Relaxed crystal structures

ZnAl5O8 (F-43m), relaxed in r2SCAN:
{"group": "F-43m", "cell": {"a": 8.122}, "sites": [["Zn", "4a", 0, 0, 0], ["Al", "4c", 0.25, 0.25, 0.25], ["Al", "16e", 0.6271, 0.6271, 0.6271], ["O", "16e", 0.3851, 0.3851, 0.3851], ["O", "16e", 0.8597, 0.8597, 0.8597]]}

CdGa5O8 (F-43m), relaxed in r2SCAN:
{"group": "F-43m", "cell": {"a": 8.55}, "sites": [["Cd", "4a", 0, 0, 0], ["Ga", "4c", 0.25, 0.25, 0.25], ["Ga", "16e", 0.6265, 0.6265, 0.6265], ["O", "16e", 0.3862, 0.3862, 0.3862], ["O", "16e", 0.857, 0.857, 0.857]]}

CdAl5O8 (F-43m), relaxed in r2SCAN:
{"group": "F-43m", "cell": {"a": 8.273}, "sites": [["Cd", "4a", 0, 0, 0], ["Al", "4c", 0.25, 0.25, 0.25], ["Al", "16e", 0.6278, 0.6278, 0.6278], ["O", "16e", 0.3853, 0.3853, 0.3853], ["O", "16e", 0.8544, 0.8544, 0.8544]]}

ZnAl5O8 (F-43m), relaxed in PBEsol:
{"group": "F-43m", "cell": {"a": 8.137}, "sites": [["Zn", "4a", 0, 0, 0], ["Al", "4c", 0.25, 0.25, 0.25], ["Al", "16e", 0.6269, 0.6269, 0.6269], ["O", "16e", 0.3852, 0.3852, 0.3852], ["O", "16e", 0.8602, 0.8602, 0.8602]]}

MgAl5O8 (F-43m), relaxed in r2SCAN:
{"group": "F-43m", "cell": {"a": 8.132}, "sites": [["Mg", "4a", 0, 0, 0], ["Al", "4c", 0.25, 0.25, 0.25], ["Al", "16e", 0.6271, 0.6271, 0.6271], ["O", "16e", 0.3858, 0.3858, 0.3858], ["O", "16e", 0.8608, 0.8608, 0.8608]]}
